Relaxed point defects in Bi24V2O41 (P222)

Each is one defect in a periodic cell, named by the atoms that it adds and removes. Nearby atoms may have rearranged, and its site needn't be the most stable one. Unless it was free, the lattice is the bulk crystal's, which may come from another functional.

N in place of one O atom (Bi24NO40V2, charge +1), loosely relaxed in r2SCAN:
67
Lattice="0 -10.2657 0 -10.2715 0 0 0 0 -10.3224" pbc="T T T"
O -7.456 -6.36 -10.244
Bi -6.968 -1.762 -10.168
Bi -3.216 -8.528 -10.069
O -9.333 -9.39 -9.468
O -1.075 -1.079 -9.434
O -5.195 -2.465 -9.06
O -4.922 -7.768 -8.932
Bi -3.157 -5.024 -8.596
Bi -9.95 -3.274 -8.568
Bi -10.222 -6.999 -8.411
Bi -6.823 -5.228 -8.438
O -1.881 -8.251 -8.288
O -8.164 -1.953 -8.305
O -7.896 -7.986 -8.016
O -1.2 -5.199 -7.893
O -8.811 -4.983 -7.808
O -3.623 -0.125 -7.831
O -6.282 -10.191 -7.576
O -3.031 -3.152 -7.372
N -7.079 -7.145 -7.184
Bi -1.688 -10.097 -7.077
Bi -4.795 -1.799 -7.097
Bi -8.302 -0.043 -7.03
Bi -5.159 -8.388 -6.934
O -0.069 -2.589 -6.609
O -10.12 -7.539 -6.388
O -4.115 -6.122 -6.261
O -6.162 -4.201 -6.154
Bi -1.807 -3.384 -5.548
O -2.413 -8.997 -5.313
Bi -8.321 -6.896 -5.26
V -5.097 -5.173 -5.195
O -2.542 -1.435 -5.232
O -7.763 -1.286 -5.23
O -7.687 -8.885 -5.009
Bi -8.472 -3.244 -5.04
Bi -1.725 -7.05 -4.89
O -6.049 -6.237 -4.218
O -4.105 -4.177 -4.205
O -10.25 -2.694 -3.886
O -0.056 -7.792 -3.719
Bi -5.44 -1.889 -3.4
Bi -1.834 -0.356 -3.44
Bi -8.455 -10.014 -3.297
Bi -4.94 -8.547 -3.249
O -7.258 -3.12 -3.168
O -3.072 -7.333 -3.121
O -3.785 -0.057 -2.703
O -1.355 -5.208 -2.619
O -6.502 -0.154 -2.605
O -8.934 -5.287 -2.471
O -2.1 -2.182 -2.19
O -8.181 -8.242 -1.963
Bi -3.306 -5.508 -1.89
Bi -0.263 -3.419 -1.929
Bi -10.044 -7.056 -1.777
Bi -6.984 -4.887 -1.793
O -5.133 -2.607 -1.439
O -5.117 -7.851 -1.282
O -1.004 -9.397 -1.168
O -9.306 -1.159 -1.08
Bi -3.345 -1.91 -0.354
O -2.53 -6.573 -0.145
O -2.626 -3.869 -0.059
O -7.704 -3.705 -0.121
V -0.044 -0.124 -0.124
Bi -6.916 -8.383 -0.023

N in place of one O atom (Bi24NO40V2, charge +3, atomic moments summing to 1.5 μB), loosely relaxed in r2SCAN:
67
Lattice="0 -10.2657 0 -10.2715 0 0 0 0 -10.3224" pbc="T T T"
O -2.593 -3.85 -10.317
Bi -3.189 -8.499 -10.167
Bi -6.944 -1.774 -10.144
O -9.271 -9.374 -9.423
O -1.088 -0.965 -9.371
O -4.925 -7.885 -8.986
O -5.232 -2.604 -9
Bi -6.934 -5.032 -8.718
Bi -3.241 -4.98 -8.556
Bi -10.058 -3.257 -8.541
Bi -0.13 -6.962 -8.423
O -1.998 -8.243 -8.284
O -8.166 -2.066 -8.309
O -7.79 -7.898 -7.902
O -8.875 -4.997 -7.934
O -1.282 -5.206 -7.838
O -3.691 -0.122 -7.724
O -6.319 -0.026 -7.631
O -3.009 -3.131 -7.332
N -7.09 -7.127 -7.182
Bi -1.708 -10.069 -7.04
Bi -4.964 -8.657 -7.039
Bi -4.863 -1.951 -7.023
Bi -8.312 -0.223 -7.001
O -0.037 -2.588 -6.563
O -10.22 -7.589 -6.423
O -6.03 -4.159 -6.272
O -4.083 -6.238 -6.136
Bi -1.789 -3.349 -5.471
O -2.554 -8.933 -5.342
V -5.113 -5.183 -5.216
O -7.703 -1.366 -5.242
O -2.508 -1.397 -5.173
Bi -8.592 -7.002 -5.053
O -7.799 -8.94 -5.018
Bi -8.435 -3.319 -5.005
Bi -1.879 -6.971 -4.948
O -6.17 -6.097 -4.184
O -4.113 -4.185 -4.227
O -10.191 -2.668 -3.87
O -0.055 -7.695 -3.775
Bi -5.36 -1.872 -3.366
Bi -1.818 -0.304 -3.391
Bi -8.414 -10.114 -3.28
Bi -4.9 -8.513 -3.325
O -7.216 -3.099 -3.15
O -3.055 -7.289 -3.101
O -3.769 -10.264 -2.674
O -8.87 -5.323 -2.624
O -1.322 -5.156 -2.594
O -6.451 -0.131 -2.598
O -8.173 -8.244 -2.07
O -2.018 -2.103 -2.102
Bi -6.902 -4.942 -1.964
Bi -3.272 -5.433 -1.866
Bi -0.202 -3.386 -1.91
Bi -10.015 -7.025 -1.78
O -5.123 -7.797 -1.36
O -5.073 -2.591 -1.41
O -0.892 -9.33 -1.165
O -9.257 -1.181 -0.973
Bi -3.312 -1.898 -0.296
Bi -6.881 -8.388 -0.206
O -2.523 -6.531 -0.117
O -7.613 -3.757 -0.141
V -10.267 -0.084 -0.075
O -7.518 -6.4 -0.02

N in place of one O atom (Bi24NO40V2, atomic moments summing to 0.9 μB), loosely relaxed in r2SCAN:
67
Lattice="0 -10.2657 0 -10.2715 0 0 0 0 -10.3224" pbc="T T T"
O -7.47 -6.354 -10.245
Bi -6.968 -1.774 -10.156
Bi -3.219 -8.516 -10.095
O -9.329 -9.366 -9.469
O -1.061 -1.06 -9.419
O -5.198 -2.479 -9.044
O -4.938 -7.788 -8.949
Bi -3.182 -5.016 -8.568
Bi -9.978 -3.273 -8.557
Bi -10.232 -6.999 -8.414
Bi -6.822 -5.196 -8.392
O -1.9 -8.265 -8.306
O -8.179 -1.974 -8.318
O -7.892 -7.964 -8.009
O -1.224 -5.219 -7.876
O -8.831 -4.99 -7.814
O -3.632 -0.149 -7.813
O -6.289 -10.212 -7.57
O -3.043 -3.171 -7.332
N -7.071 -7.14 -7.171
Bi -1.705 -10.1 -7.072
Bi -4.832 -1.81 -7.069
Bi -8.295 -0.047 -7.008
Bi -5.12 -8.362 -6.922
O -0.068 -2.595 -6.6
O -10.144 -7.561 -6.401
O -4.081 -6.23 -6.263
O -6.218 -4.153 -6.185
Bi -1.823 -3.396 -5.495
O -2.418 -8.983 -5.311
Bi -8.293 -6.895 -5.224
V -5.101 -5.189 -5.207
O -2.523 -1.425 -5.21
O -7.755 -1.317 -5.243
Bi -8.438 -3.291 -5.061
O -7.721 -8.921 -5.039
Bi -1.736 -7.018 -4.939
O -6.109 -6.319 -4.238
O -4.077 -4.11 -4.232
O -10.224 -2.678 -3.871
O -0.074 -7.778 -3.728
Bi -5.386 -1.92 -3.413
Bi -1.827 -0.328 -3.433
Bi -8.438 -10.062 -3.302
Bi -4.951 -8.516 -3.274
O -7.213 -3.148 -3.192
O -3.094 -7.286 -3.14
O -3.773 -0.031 -2.701
O -1.355 -5.171 -2.618
O -6.489 -0.171 -2.623
O -8.919 -5.292 -2.481
O -2.072 -2.151 -2.162
O -8.194 -8.264 -1.985
Bi -3.313 -5.465 -1.909
Bi -0.235 -3.409 -1.923
Bi -10.041 -7.062 -1.789
Bi -6.962 -4.909 -1.799
O -5.096 -2.616 -1.438
O -5.145 -7.831 -1.301
O -0.995 -9.386 -1.161
O -9.289 -1.141 -1.065
Bi -3.334 -1.901 -0.334
O -2.549 -6.557 -0.158
O -7.705 -3.702 -0.154
V -0.034 -0.109 -0.116
Bi -6.928 -8.368 -0.033
O -2.605 -3.848 -0.021

N in place of one O atom (Bi24NO40V2, charge +2, atomic moments summing to 0.8 μB), loosely relaxed in r2SCAN:
67
Lattice="0 -10.2657 0 -10.2715 0 0 0 0 -10.3224" pbc="T T T"
O -7.489 -6.381 -10.289
Bi -6.959 -1.778 -10.158
Bi -3.205 -8.515 -10.084
O -9.313 -9.361 -9.466
O -1.075 -1.014 -9.43
O -5.202 -2.517 -9.037
O -4.929 -7.798 -8.95
Bi -3.21 -4.999 -8.569
Bi -10.01 -3.254 -8.556
Bi -6.894 -5.16 -8.522
Bi -0.044 -6.959 -8.419
O -1.936 -8.247 -8.269
O -8.177 -2.005 -8.307
O -7.911 -7.945 -7.926
O -8.87 -4.991 -7.855
O -1.262 -5.206 -7.839
O -3.655 -0.133 -7.797
O -6.316 -10.223 -7.599
N -7.041 -7.162 -7.277
O -3.026 -3.139 -7.347
Bi -1.705 -10.093 -7.066
Bi -4.821 -1.84 -7.072
Bi -5.113 -8.483 -6.968
Bi -8.32 -0.12 -7.018
O -0.066 -2.58 -6.588
O -10.176 -7.564 -6.415
O -4.118 -6.195 -6.189
O -6.133 -4.21 -6.187
Bi -1.8 -3.37 -5.517
O -2.447 -8.983 -5.3
V -5.129 -5.203 -5.182
O -2.545 -1.428 -5.194
O -7.731 -1.323 -5.244
Bi -8.492 -6.976 -5.121
O -7.743 -8.92 -5.022
Bi -8.446 -3.28 -5.022
Bi -1.807 -7.013 -4.937
O -6.117 -6.205 -4.176
O -4.133 -4.202 -4.196
O -10.214 -2.671 -3.88
O -10.27 -7.669 -3.79
Bi -5.375 -1.896 -3.386
Bi -1.811 -0.339 -3.424
Bi -8.42 -10.101 -3.286
Bi -4.896 -8.54 -3.285
O -7.228 -3.102 -3.165
O -3.044 -7.311 -3.11
O -3.76 -0.038 -2.684
O -8.869 -5.317 -2.583
O -1.32 -5.182 -2.593
O -6.457 -0.149 -2.613
O -2.05 -2.152 -2.145
O -8.163 -8.253 -2.03
Bi -3.269 -5.471 -1.867
Bi -0.223 -3.39 -1.922
Bi -10.008 -7.026 -1.793
Bi -6.934 -4.892 -1.848
O -5.097 -2.613 -1.426
O -5.119 -7.835 -1.322
O -0.94 -9.346 -1.194
O -9.272 -1.144 -1.06
Bi -3.328 -1.903 -0.318
Bi -6.895 -8.383 -0.14
O -2.524 -6.553 -0.115
O -7.684 -3.732 -0.136
V -0.016 -0.086 -0.123
O -2.608 -3.86 -0.016

N in place of one O atom (Bi48NO81V4, charge -1), relaxed in r2SCAN:
134
Lattice="10.2715 10.2657 0 10.2715 -10.2657 0 0 10.2657 -10.3224" pbc="T T T"
O 12.951 3.861 -10.314
O 7.584 6.487 -10.295
O 5.13 10.287 -10.316
V 10.278 10.287 -10.307
O 12.973 14.081 -10.262
O 7.584 16.752 -10.3
Bi 3.449 8.592 -10.125
Bi 13.689 8.587 -10.136
Bi 6.83 11.974 -10.098
Bi 17.121 11.988 -10.135
O 11.254 0.988 -9.317
O 9.303 9.292 -9.286
O 19.553 9.284 -9.306
O 11.262 11.276 -9.286
O 5.106 7.728 -8.959
O 15.376 7.745 -8.984
O 5.198 12.866 -8.954
O 15.471 12.856 -8.956
Bi 6.984 5.33 -8.569
Bi 17.245 5.342 -8.579
Bi 10.024 3.292 -8.453
Bi 13.601 4.861 -8.48
Bi 10.603 7 -8.506
Bi 10.006 13.578 -8.483
Bi 13.595 15.24 -8.549
Bi 10.577 17.286 -8.501
O 8.205 2.07 -8.222
O 2.091 8.255 -8.209
O 12.383 8.254 -8.209
O 8.219 12.334 -8.207
O 8.933 5.075 -7.816
O 11.637 5.243 -7.763
O 6.61 10.134 -7.755
O 8.923 15.352 -7.809
O 11.646 15.506 -7.792
O 16.788 10.222 -7.633
O 3.833 10.304 -7.607
O 14.057 10.379 -7.618
N 13.274 3.021 -7.31
O 7.219 7.179 -7.255
O 17.471 7.209 -7.246
O 13.372 13.377 -7.218
Bi 12.123 -0.211 -6.976
Bi 8.477 0.296 -6.972
Bi 15.101 1.908 -6.967
Bi 5.432 8.486 -7.007
Bi 15.661 8.455 -7.013
Bi 12.1 10.031 -6.965
Bi 8.509 10.535 -6.996
Bi 15.193 12.139 -6.987
O 10.205 -2.581 -6.534
O 10.297 2.638 -6.463
O 10.222 7.678 -6.534
O 10.373 12.913 -6.515
O 6.147 4.155 -6.138
O 16.432 4.165 -6.13
O 4.141 6.17 -6.119
O 14.416 6.168 -6.102
Bi 12.154 3.357 -5.489
Bi 8.455 6.943 -5.463
Bi 18.717 6.963 -5.448
Bi 12.134 13.62 -5.415
O 12.787 -1.334 -5.219
O 7.739 1.39 -5.223
O 12.793 8.918 -5.211
O 7.787 11.626 -5.222
O 7.75 -1.35 -5.099
O 12.823 1.389 -5.064
V 5.151 5.161 -5.145
V 15.436 5.165 -5.132
O 7.758 8.9 -5.127
O 12.811 11.66 -5.072
Bi 12.103 -3.29 -4.89
Bi 18.729 3.321 -4.875
Bi 12.102 6.96 -4.873
Bi 8.474 3.324 -4.839
O 4.157 4.14 -4.168
O 6.153 6.173 -4.163
O 16.437 6.182 -4.159
O 14.456 4.143 -4.142
O 10.328 -2.601 -3.797
O 10.331 7.655 -3.787
O 10.228 12.898 -3.778
O 10.144 2.532 -3.705
Bi 8.467 9.99 -3.355
Bi 15.142 -1.811 -3.33
Bi 8.457 -0.253 -3.333
Bi 12.076 0.309 -3.324
Bi 5.369 1.852 -3.295
Bi 15.66 1.852 -3.315
Bi 15.158 8.449 -3.31
Bi 12.076 10.56 -3.317
O 13.33 -3.038 -3.098
O 7.181 3.078 -3.06
O 17.481 3.086 -3.082
O 13.339 7.204 -3.07
O 3.761 -0.061 -2.666
O 14.039 -0.043 -2.67
O 6.493 0.077 -2.685
O 16.781 0.08 -2.7
O 11.637 -5.19 -2.522
O 8.921 -5.049 -2.509
O 11.607 5.081 -2.472
O 8.902 5.194 -2.506
O 8.181 -2.034 -2.094
O 2.103 2.063 -2.072
O 12.364 2.073 -2.067
O 8.161 8.213 -2.119
Bi 10.578 -6.959 -1.807
Bi 9.986 -3.262 -1.821
Bi 10.55 3.281 -1.786
Bi 9.959 6.985 -1.816
Bi 13.559 -4.873 -1.699
Bi 6.951 4.93 -1.741
Bi 17.245 4.952 -1.747
Bi 13.561 5.347 -1.731
O 15.413 -2.533 -1.36
O 5.162 -2.541 -1.344
O 5.111 2.583 -1.33
O 15.39 2.589 -1.349
O 11.26 -0.965 -1.01
O 9.29 1.008 -1
O 19.567 0.989 -1.039
O 11.252 9.266 -1.028
Bi 6.815 -1.69 -0.164
Bi 17.072 -1.686 -0.194
Bi 13.748 1.73 -0.166
O 12.825 -3.675 -0.093
Bi 3.457 1.764 -0.136
O 7.618 -6.455 -0.035
O 15.436 0.047 -0.007
O 7.61 3.799 -0.019
O 12.951 6.499 -0.007
V 10.269 10.264 -0.011

Pb in place of one Bi atom (Bi23O41PbV2, charge +1), loosely relaxed in r2SCAN:
67
Lattice="0 -10.2657 0 -10.2715 0 0 0 0 -10.3224" pbc="T T T"
O -2.685 -6.492 -10.295
O -2.648 -3.759 -10.263
O -5.643 -10.037 -10.237
O -7.723 -6.559 -10.221
Bi -6.912 -1.767 -10.196
Bi -3.514 -8.496 -10.018
O -8.792 -9.418 -9.518
O -0.758 -0.867 -9.201
O -5.19 -2.478 -9.019
O -5.14 -7.618 -8.888
Bi -7.006 -5.343 -8.536
Bi -3.341 -4.872 -8.517
Bi -9.99 -3.243 -8.498
Bi -0.336 -6.918 -8.442
O -2.121 -8.172 -8.168
O -8.149 -2.059 -8.231
O -1.387 -5.173 -7.777
O -8.946 -5.037 -7.779
O -3.786 -0.013 -7.685
O -6.459 -10.191 -7.473
O -3.057 -3.014 -7.277
O -7.235 -7.178 -7.198
Bi -4.924 -1.764 -7.05
Bi -8.458 -0.253 -7.01
Bi -1.841 -9.973 -6.95
Bi -5.406 -8.366 -6.915
O -10.236 -7.641 -6.495
O -0.062 -2.6 -6.519
O -4.116 -6.092 -6.174
O -6.138 -4.115 -6.153
Bi -1.848 -3.318 -5.461
Bi -8.466 -6.943 -5.384
O -2.54 -8.914 -5.162
V -5.145 -5.132 -5.17
O -7.816 -1.364 -5.232
O -7.764 -8.895 -5.085
O -2.545 -1.369 -5.066
Bi -8.471 -3.333 -4.931
Bi -1.808 -6.966 -4.821
O -6.146 -6.181 -4.226
O -4.162 -4.147 -4.14
O -0.053 -7.722 -3.75
O -10.234 -2.683 -3.806
Bi -8.449 -10.048 -3.372
Bi -5.359 -1.888 -3.37
Bi -4.888 -8.487 -3.254
Bi -1.816 -0.289 -3.321
O -7.182 -3.12 -3.108
O -3.049 -7.248 -3.031
O -6.479 -0.121 -2.763
O -3.76 -10.241 -2.581
O -8.915 -5.257 -2.562
O -1.365 -5.156 -2.502
O -2.077 -2.102 -2.078
O -8.155 -8.289 -2.031
Bi -9.987 -7.032 -1.784
Bi -3.321 -5.433 -1.762
Bi -6.982 -4.945 -1.819
Bi -0.266 -3.376 -1.841
O -5.083 -2.545 -1.375
O -5.122 -7.639 -1.331
O -9.352 -1.136 -1.107
O -0.811 -9.231 -0.962
Bi -3.383 -1.793 -0.264
Pb -6.888 -8.446 -0.182
O -7.65 -3.904 -0.046
V -10.088 -0.013 -0.035

Pb in place of one Bi atom (Bi23O41PbV2, atomic moments summing to 0.9 μB), relaxed in r2SCAN:
67
Lattice="0 -10.2657 0 -10.2715 0 0 0 0 -10.3224" pbc="T T T"
O -5.219 -10.181 -10.287
O -7.678 -6.473 -10.257
O -2.664 -3.754 -10.294
Bi -3.456 -8.496 -10.132
Bi -6.873 -1.742 -10.126
O -1.057 -0.98 -9.35
O -9.311 -9.311 -9.286
O -5.167 -2.545 -8.977
O -5.018 -7.619 -8.904
Bi -3.277 -4.93 -8.572
Bi -0.244 -6.997 -8.504
Bi -6.952 -5.368 -8.546
Bi -9.954 -3.306 -8.481
O -2.048 -8.205 -8.221
O -8.162 -2.047 -8.213
O -1.325 -5.204 -7.834
O -8.883 -5.056 -7.756
O -3.753 -0.065 -7.663
O -6.466 -10.202 -7.582
O -7.17 -7.198 -7.213
O -3.055 -3.077 -7.249
Bi -1.787 -10.008 -7.017
Bi -5.335 -8.42 -6.981
Bi -4.875 -1.824 -7.012
Bi -8.432 -0.261 -6.954
O -10.168 -7.66 -6.533
O -0.051 -2.617 -6.521
O -4.124 -6.132 -6.145
O -6.135 -4.127 -6.126
Bi -8.426 -6.956 -5.416
Bi -1.829 -3.324 -5.441
O -2.503 -8.911 -5.252
V -5.123 -5.13 -5.151
O -7.739 -1.387 -5.208
O -7.751 -8.915 -5.08
O -2.528 -1.374 -5.102
Bi -1.814 -6.953 -4.927
Bi -8.451 -3.333 -4.868
O -6.109 -6.142 -4.153
O -4.116 -4.116 -4.177
O -0.067 -7.653 -3.813
O -10.215 -2.612 -3.783
Bi -1.815 -0.26 -3.353
Bi -8.468 -10.005 -3.319
Bi -4.89 -8.418 -3.29
Bi -5.402 -1.838 -3.332
O -3.048 -7.187 -3.126
O -7.201 -3.094 -3.066
O -3.768 -10.196 -2.672
O -6.504 -0.078 -2.687
O -8.924 -5.207 -2.521
O -1.369 -5.058 -2.547
O -8.196 -8.202 -2.128
O -2.088 -2.041 -2.083
Bi -10.003 -6.998 -1.836
Bi -3.316 -5.375 -1.8
Bi -0.295 -3.302 -1.82
Bi -6.989 -4.949 -1.74
O -5.106 -2.558 -1.365
O -5.073 -7.633 -1.347
O -0.935 -9.273 -1.07
O -9.291 -1.031 -1.002
Pb -6.857 -8.549 -0.174
Bi -3.425 -1.75 -0.222
O -2.629 -6.449 -0.047
O -7.624 -3.812 -0.013
V -0.011 -0.016 -0.013

Pb in place of one Bi atom (Bi47O82PbV4, charge -1), relaxed in r2SCAN:
134
Lattice="10.2715 10.2657 0 10.2715 -10.2657 0 0 10.2657 -10.3224" pbc="T T T"
O 12.945 3.808 -10.285
O 7.577 6.484 -10.297
O 15.509 10.175 -10.294
O 5.119 10.279 -10.321
V 10.198 10.251 -10.299
O 12.797 14.122 -10.306
O 7.614 16.699 -10.298
Bi 17.006 11.983 -10.156
Bi 3.436 8.574 -10.135
Bi 13.771 8.596 -10.132
Bi 6.807 11.969 -10.131
O 11.258 1 -9.308
O 9.209 9.237 -9.302
O 19.575 9.282 -9.287
O 11.102 11.258 -9.23
O 5.093 7.716 -8.966
O 5.154 12.834 -8.957
O 15.384 7.682 -8.945
O 15.496 12.887 -8.902
Bi 13.577 4.956 -8.565
Bi 6.966 5.319 -8.584
Bi 17.241 5.322 -8.569
Bi 13.547 15.177 -8.591
Bi 9.965 3.283 -8.505
Bi 10.573 6.996 -8.503
Bi 9.975 13.545 -8.508
Bi 10.564 17.247 -8.492
O 8.19 2.06 -8.203
O 2.087 8.217 -8.216
O 12.363 8.229 -8.214
O 8.162 12.332 -8.211
O 8.909 5.07 -7.806
O 11.633 5.221 -7.799
O 8.911 15.328 -7.794
O 11.627 15.476 -7.77
O 6.494 10.205 -7.637
O 16.779 10.201 -7.614
O 3.756 10.345 -7.635
O 14.06 10.318 -7.614
O 13.34 3.09 -7.229
O 7.187 7.193 -7.241
O 17.48 7.188 -7.241
O 13.334 13.326 -7.245
Bi 12.069 -0.269 -6.979
Bi 8.471 0.29 -6.98
Bi 15.145 1.842 -6.989
Bi 5.38 8.436 -7.001
Bi 15.665 8.433 -6.986
Bi 12.091 9.996 -6.967
Bi 8.458 10.54 -6.993
Bi 15.175 12.106 -6.986
O 10.208 -2.61 -6.522
O 10.333 2.624 -6.532
O 10.202 7.663 -6.533
O 10.335 12.878 -6.535
O 6.115 4.131 -6.14
O 16.393 4.127 -6.137
O 4.118 6.158 -6.143
O 14.393 6.157 -6.137
Bi 8.435 6.953 -5.452
Bi 12.087 3.316 -5.434
Bi 18.711 6.947 -5.439
Bi 12.098 13.591 -5.449
O 12.795 -1.371 -5.231
O 7.725 1.374 -5.225
V 5.116 5.146 -5.161
V 15.394 5.144 -5.157
O 12.792 8.897 -5.206
O 7.753 11.639 -5.237
O 7.74 -1.37 -5.091
O 12.778 1.354 -5.113
O 7.745 8.908 -5.108
O 12.789 11.64 -5.082
Bi 12.101 -3.319 -4.869
Bi 8.406 3.335 -4.896
Bi 18.708 3.327 -4.891
Bi 12.096 6.942 -4.864
O 4.117 4.134 -4.177
O 14.394 4.138 -4.17
O 6.123 6.155 -4.183
O 16.398 6.16 -4.184
O 10.332 -2.606 -3.785
O 10.159 2.629 -3.817
O 10.327 7.661 -3.793
O 10.201 12.893 -3.794
Bi 15.167 -1.823 -3.305
Bi 8.45 -0.262 -3.338
Bi 12.074 0.281 -3.332
Bi 5.367 1.842 -3.313
Bi 15.63 1.868 -3.267
Bi 15.133 8.425 -3.314
Bi 8.451 10.01 -3.347
Bi 12.067 10.544 -3.326
O 13.344 -3.065 -3.072
O 7.176 3.089 -3.09
O 17.48 3.085 -3.098
O 13.327 7.185 -3.07
O 3.753 -0.068 -2.673
O 14.03 -0.071 -2.671
O 6.49 0.077 -2.687
O 16.762 0.081 -2.698
O 11.62 -5.189 -2.498
O 8.908 -5.056 -2.512
O 11.592 5.086 -2.53
O 8.885 5.22 -2.533
O 12.329 2.12 -2.217
O 8.167 -2.046 -2.104
O 2.083 2.061 -2.095
O 8.169 8.225 -2.119
Bi 10.55 -6.974 -1.821
Bi 9.964 -3.274 -1.816
Bi 10.538 3.292 -1.846
Bi 9.96 6.989 -1.823
Bi 13.568 -4.918 -1.735
Bi 6.952 4.944 -1.74
Bi 17.232 4.922 -1.742
Bi 13.529 5.3 -1.713
O 5.148 -2.557 -1.349
O 15.453 -2.567 -1.345
O 5.094 2.57 -1.348
O 15.441 2.603 -1.317
O 11.232 -0.967 -0.978
O 9.229 0.968 -1.018
O 19.566 0.987 -1.029
O 11.255 9.278 -1.022
Bi 6.808 -1.703 -0.184
Bi 17.116 -1.708 -0.156
Bi 3.438 1.719 -0.172
Pb 13.571 1.672 -0.138
V 10.273 -10.26 -0.001
O 7.625 -6.452 -0.018
O 12.958 -3.772 -0.015
O 7.58 3.78 -0.032
O 12.935 6.502 -0.022

Sn in place of one V atom (Bi24O41SnV, charge +1), loosely relaxed in r2SCAN:
67
Lattice="0 -10.2657 0 -10.2715 0 0 0 0 -10.3224" pbc="T T T"
O -5.688 -10.082 -10.32
O -7.666 -6.566 -10.25
O -2.725 -6.462 -10.319
O -2.628 -3.742 -10.233
Bi -6.937 -1.849 -10.248
Bi -3.41 -8.473 -10.081
O -8.6 -9.338 -9.385
O -5.226 -7.692 -8.988
O -5.185 -2.508 -9.012
O -0.85 -0.951 -9.05
Bi -7.044 -5.308 -8.526
Bi -3.379 -4.84 -8.502
Bi -10.106 -3.167 -8.517
Bi -0.317 -6.858 -8.437
O -2.102 -8.212 -8.255
O -8.222 -2.04 -8.308
O -9 -5.039 -7.83
O -1.438 -5.184 -7.746
O -3.783 -0.03 -7.708
O -6.454 -10.209 -7.488
O -3.058 -3.021 -7.251
O -7.25 -7.161 -7.213
Bi -4.928 -1.764 -7.053
Bi -8.465 -0.236 -7.051
Bi -1.835 -9.994 -6.982
Bi -5.43 -8.372 -6.969
O -10.27 -7.634 -6.508
O -0.074 -2.594 -6.511
O -4.129 -6.107 -6.203
O -6.129 -4.12 -6.18
Bi -8.487 -6.96 -5.382
Bi -1.836 -3.303 -5.427
O -7.797 -1.388 -5.273
O -2.588 -8.892 -5.16
V -5.148 -5.146 -5.193
O -7.762 -8.893 -5.088
Bi -8.448 -3.356 -4.963
O -2.547 -1.366 -5.039
Bi -1.849 -6.953 -4.83
O -6.168 -6.191 -4.266
O -4.161 -4.187 -4.142
O -0.088 -7.713 -3.755
O -10.19 -2.679 -3.824
Bi -8.439 -10.163 -3.4
Bi -5.299 -1.907 -3.387
Bi -4.899 -8.504 -3.324
Bi -1.802 -0.207 -3.316
O -7.136 -3.138 -3.153
O -3.108 -7.205 -3.026
O -6.448 -0.141 -2.844
O -3.758 -10.219 -2.59
O -8.869 -5.306 -2.641
O -1.342 -5.14 -2.493
O -1.961 -2.005 -1.991
O -8.272 -8.475 -1.864
Bi -6.949 -4.982 -1.893
Bi -10.079 -7.007 -1.796
Bi -3.302 -5.356 -1.785
Bi -0.164 -3.302 -1.836
O -5.274 -7.668 -1.403
O -5.028 -2.559 -1.393
O -9.192 -1.228 -1.288
O -1.052 -9.058 -1.065
Bi -6.884 -8.465 -0.179
Bi -3.359 -1.777 -0.228
Sn -10.092 -10.224 -0.084
O -7.649 -3.965 -0.108

Sn in place of one V atom (Bi24O41SnV, atomic moments summing to 0.9 μB), loosely relaxed in r2SCAN:
67
Lattice="0 -10.2657 0 -10.2715 0 0 0 0 -10.3224" pbc="T T T"
O -5.308 -10.181 -10.321
O -7.616 -6.501 -10.262
O -2.687 -3.755 -10.262
Bi -6.902 -1.785 -10.22
Bi -3.394 -8.486 -10.127
O -8.899 -9.298 -9.242
O -1.036 -1.074 -9.115
O -5.207 -2.544 -8.993
O -5.092 -7.663 -8.945
Bi -0.246 -6.913 -8.468
Bi -7.017 -5.301 -8.548
Bi -3.353 -4.904 -8.538
Bi -10.103 -3.204 -8.516
O -2.006 -8.277 -8.296
O -8.267 -2.003 -8.309
O -1.409 -5.219 -7.79
O -8.964 -5.039 -7.823
O -3.769 -0.058 -7.677
O -6.474 -10.18 -7.586
O -7.199 -7.156 -7.214
O -3.099 -3.076 -7.238
Bi -8.469 -0.204 -7.05
Bi -1.807 -10.042 -7
Bi -5.385 -8.385 -6.977
Bi -4.921 -1.791 -7.038
O -10.211 -7.625 -6.513
O -0.107 -2.606 -6.522
O -4.136 -6.105 -6.187
O -6.149 -4.113 -6.13
Bi -8.438 -6.945 -5.392
Bi -1.855 -3.326 -5.419
O -7.745 -1.387 -5.263
O -2.562 -8.89 -5.227
V -5.148 -5.141 -5.171
O -7.722 -8.878 -5.068
O -2.572 -1.39 -5.056
Bi -8.451 -3.33 -4.952
Bi -1.828 -6.955 -4.879
O -6.146 -6.19 -4.226
O -4.164 -4.163 -4.138
O -0.078 -7.69 -3.785
O -10.218 -2.659 -3.828
Bi -8.482 -10.09 -3.353
Bi -5.393 -1.872 -3.371
Bi -4.899 -8.468 -3.302
Bi -1.813 -0.224 -3.32
O -3.09 -7.199 -3.08
O -7.187 -3.137 -3.13
O -6.508 -0.122 -2.727
O -3.773 -10.215 -2.636
O -8.897 -5.287 -2.572
O -1.376 -5.081 -2.55
O -1.99 -1.988 -1.991
O -8.295 -8.386 -1.938
Bi -10.074 -7.035 -1.803
Bi -3.312 -5.353 -1.8
Bi -6.971 -4.988 -1.822
Bi -0.196 -3.293 -1.842
O -5.198 -7.664 -1.376
O -5.091 -2.561 -1.388
O -9.216 -1.194 -1.271
O -1.084 -9.122 -1.148
Bi -3.414 -1.76 -0.213
Bi -6.85 -8.52 -0.134
O -7.609 -3.86 -0.082
O -2.671 -6.454 -0.03
Sn -10.208 -0.009 -0.043
